Relaxed surfaces of Ba4GeO (C2/c)

Miller indices refer to the conventional cell with roughly a = 9.5 Å, b = 15.1 Å, c = 8.9 Å, beta = 120.9°. A slab's termination, or an adsorbate's site, needn't be the most stable one. Unless it was free, the lattice is the bulk crystal's, which may come from another functional.

A (110) slab (8 Ba, 2 Ge and 2 O atoms, net moment 0.4 μB), relaxed in RPBE with the first 8 atoms held:
12
Lattice="8.9427 0 0 2.4426 8.7829 0 0 0 21.155" pbc="T T F"
Ba 1.028 1.38 9.424
O 9.15 6.892 9.584
Ge 4.678 6.996 9.639
Ba 7.399 5.015 9.827
Ba 3.986 3.768 11.328
Ge 6.707 1.787 11.516
O 2.236 1.891 11.571
Ba 10.357 7.403 11.731
Ba 2.074 6.149 7.94
Ba 5.484 0.123 8.768
Ba 5.902 8.66 12.388
Ba 9.311 2.634 13.215

A (110) slab (8 Ba, 2 Ge and 2 O atoms, net moment 0.1 μB), relaxed in RPBE with the first 6 atoms held:
12
Lattice="8.9427 0 0 2.4426 8.7829 0 0 0 21.155" pbc="T T F"
Ba 2.074 6.149 6.69
Ba 5.484 0.123 7.517
Ba 1.028 1.38 8.174
O 9.15 6.892 8.334
Ge 4.678 6.996 8.389
Ba 7.399 5.015 8.577
Ge 6.616 1.844 10.036
Ba 3.914 3.829 10.172
O 2.072 1.956 10.503
Ba 10.265 7.444 10.509
Ba 5.803 8.696 11.163
Ba 9.128 2.688 11.975

A (110) slab with H added as an adsorbate (8 Ba, 2 Ge, 1 H and 2 O atoms, net moment 1 μB), relaxed in RPBE with the first 6 atoms held:
13
Lattice="8.9427 0 0 2.4426 8.7829 0 0 0 21.155" pbc="T T F"
Ba 2.074 6.149 6.69
Ba 5.484 0.123 7.517
Ba 1.028 1.38 8.174
O 9.15 6.892 8.334
Ge 4.678 6.996 8.389
Ba 7.399 5.015 8.577
Ge 6.496 1.87 10.066
Ba 3.747 3.903 10.172
O 2 1.933 10.488
Ba 10.302 7.431 10.485
H 9.625 4.93 10.889
Ba 5.796 8.771 11.172
Ba 9.035 2.681 11.967

A (110) slab (8 Ba, 2 Ge and 2 O atoms), relaxed in RPBE with the first 6 atoms held:
12
Lattice="8.9427 0 0 2.4426 8.7829 0 0 0 21.155" pbc="T T F"
Ba 2.074 6.149 6.69
Ba 5.484 0.123 7.517
Ba 1.028 1.38 8.174
O 9.15 6.892 8.334
Ge 4.678 6.996 8.389
Ba 7.399 5.015 8.577
Ge 6.606 1.858 10.03
Ba 3.901 3.844 10.153
O 2.07 1.966 10.49
Ba 10.273 7.461 10.505
Ba 5.812 8.716 11.159
Ba 9.123 2.653 11.983
